Relaxed surfaces of ThHo2 (P-3m1)

Miller indices refer to the conventional cell with roughly a = 3.6 Å, c = 8.4 Å. A slab's termination, or an adsorbate's site, needn't be the most stable one. Unless it was free, the lattice is the bulk crystal's, which may come from another functional.

A (0001) slab (4 Ho and 2 Th atoms), relaxed in r2SCAN:
6
Lattice="3.5626 0 0 -1.7813 3.0853 0 0 0 29.7937" pbc="T T F"
Ho 1.781 1.028 7.931
Th 0 0 10.611
Ho 0 2.057 13.421
Ho 1.781 1.028 16.373
Th 0 0 19.182
Ho 0 2.057 21.863

A (01-11) slab (10 Ho and 5 Th atoms), relaxed in r2SCAN:
15
Lattice="3.5626 0 0 -1.7813 9.1011 0 0 0 27.2631" pbc="T T F"
Ho 1.78 2.955 7.915
Ho 0.002 6.156 7.928
Th 1.782 9.09 7.953
Th 1.781 1.027 10.75
Ho -0.001 4.014 10.679
Ho 1.781 7.125 10.711
Th 0 2.092 13.632
Ho 1.78 5.061 13.627
Ho 0.001 8.224 13.636
Th 1.781 3.157 16.513
Ho 0.001 0.17 16.584
Ho 0 6.16 16.552
Ho 1.782 1.229 19.348
Th -0.001 4.195 19.31
Ho 1.779 7.128 19.335

A (10-12) slab (12 Ho and 6 Th atoms), relaxed in r2SCAN:
18
Lattice="3.5626 0 0 0 10.554 0 0 0 28.1915" pbc="T T F"
Ho 1.781 1.628 7.913
Ho 1.781 5.247 7.984
Th 1.781 8.735 7.971
Ho 0 3.427 10.287
Ho 0 10.451 10.341
Th 0 6.95 10.362
Th 1.781 5.125 12.802
Ho 1.781 8.638 12.825
Ho 1.781 1.695 12.932
Ho 0 6.786 15.26
Th 0 3.356 15.39
Ho 0 10.397 15.366
Th 1.781 1.531 17.83
Ho 1.781 5.054 17.905
Ho 1.781 8.584 17.85
Ho 0 3.235 20.208
Th 0 10.3 20.221
Ho 0 6.854 20.278

A (10-10) slab (10 Ho and 5 Th atoms), relaxed in r2SCAN:
15
Lattice="3.5626 0 0 0 8.5622 0 0 0 30.0179" pbc="T T F"
Ho 0 5.742 8.04
Th 1.781 8.466 8.882
Ho 0 2.77 9.911
Ho 1.781 5.687 10.89
Th 0 8.523 11.911
Ho 1.781 2.801 12.944
Ho 0 5.764 14.028
Th 1.781 0 15.009
Ho 0 2.798 15.99
Ho 1.781 5.761 17.074
Th 0 0.04 18.107
Ho 1.781 2.875 19.128
Ho 0 5.793 20.107
Th 1.781 0.096 21.136
Ho 0 2.82 21.978
